Relaxed structures: P213 CoSi(110) on Pnma YF3(010)

1 cell of CoSi(110) on 1 of YF3(010), with [001] along [001]; the film is strained by +2.9% and −0.8% in the plane and −0.5% along its normal. The learned potential PET-MAD placed the film on the substrate, for up to three pairs of terminations. DFT then relaxed up to 6 Å on each side of the interface, with the rest of the substrate held and the rest of the film rigid, and the same atoms of each slab alone.

The interface (16 Co, 36 F, 16 Si and 12 Y atoms), relaxed in r2SCAN+rVV10:
80
Lattice="4.3396 0 0 0 6.3697 0 0 0 48" pbc="T T F"
F 3.741 1.006 7.42
F 2.769 4.191 7.42
F 1.725 0.131 8.644
F 0.448 3.318 8.644
Y 2.512 2.375 8.688
Y 3.999 5.559 8.687
F 3.79 1.052 10.004
F 2.72 4.237 10.006
F 1.651 2.14 10.839
F 0.52 5.327 10.839
Y 0.273 0.836 12.131
F 3.97 3.051 12.14
Y 1.893 4.021 12.131
F 2.541 6.234 12.14
F 1.659 2.127 13.419
F 0.511 5.311 13.419
F 3.829 1.058 14.282
F 2.68 4.243 14.282
F 1.801 0.134 15.559
Y 2.441 2.351 15.559
F 0.369 3.319 15.559
Y 4.068 5.535 15.559
F 3.829 1.058 16.837
F 2.68 4.243 16.837
F 1.659 2.127 17.699
F 0.511 5.311 17.699
Y 0.272 0.834 18.977
F 3.97 3.051 18.977
Y 1.898 4.019 18.977
F 2.539 6.236 18.977
F 1.659 2.127 20.254
F 0.511 5.311 20.254
F 3.829 1.058 21.117
F 2.68 4.243 21.117
F 1.795 0.138 22.386
Y 2.444 2.351 22.4
F 0.369 3.323 22.395
Y 4.054 5.543 22.393
F 3.802 1.046 23.698
F 2.691 4.227 23.692
F 1.606 2.128 24.524
F 0.538 5.323 24.515
Y 1.827 3.997 25.816
Y 0.313 0.807 25.852
F 3.886 3.039 25.862
F 2.598 6.241 25.876
F 1.591 2.185 27.074
F 0.576 5.33 27.068
Si 1.925 1.433 29.625
Co 4.114 0.869 30.202
Si 1.012 5.312 30.156
Co 3.142 4.822 30.826
Co 1.029 3.126 30.971
Si 3.24 2.616 31.504
Co 1.938 0.661 31.768
Si 4.047 6.328 32.263
Si 1.868 4.731 32.629
Si 1.05 2.176 33.194
Co 4.102 4.065 33.203
Co 3.175 1.559 33.864
Co 1.021 6.355 34.116
Co 1.933 3.837 34.746
Si 3.227 5.753 34.733
Si 4.046 3.155 35.325
Si 1.874 1.583 35.719
Co 4.103 0.891 36.265
Si 1.056 5.35 36.29
Co 3.182 4.751 36.907
Co 1.009 3.167 37.155
Co 1.934 0.672 37.804
Si 3.228 2.553 37.828
Si 4.042 0 38.386
Si 1.877 4.758 38.757
Co 4.104 4.065 39.256
Si 1.068 2.118 39.523
Co 3.203 1.589 40.015
Co 0.99 6.279 40.173
Co 1.951 3.85 40.813
Si 3.194 5.768 40.815
Si 4.094 3.284 41.381

The strained slab of P213 CoSi(110) alone (16 Co and 16 Si atoms), relaxed in r2SCAN+rVV10:
32
Lattice="4.3396 0 0 0 6.3697 0 0 0 25.6" pbc="T T F"
Si 1.621 1.592 6.903
Si 0.718 5.465 7.449
Co 3.813 1.022 7.489
Co 2.852 4.973 8.121
Co 0.73 3.282 8.264
Si 2.942 2.767 8.79
Co 1.64 0.811 9.045
Si 3.751 0.113 9.546
Si 1.569 4.879 9.915
Si 0.754 2.326 10.477
Co 3.804 4.214 10.491
Co 2.879 1.708 11.145
Co 0.725 0.134 11.398
Co 1.635 3.983 12.031
Si 2.929 5.901 12.016
Si 3.748 3.3 12.609
Si 1.577 1.729 13.002
Co 3.805 1.036 13.549
Si 0.759 5.495 13.573
Co 2.885 4.896 14.191
Co 0.711 3.312 14.438
Co 1.636 0.817 15.088
Si 2.931 2.699 15.112
Si 3.744 0.146 15.669
Si 1.579 4.903 16.041
Co 3.807 4.21 16.539
Si 0.77 2.264 16.806
Co 2.905 1.735 17.299
Co 0.693 0.054 17.457
Co 1.653 3.996 18.097
Si 2.896 5.913 18.099
Si 3.796 3.429 18.664
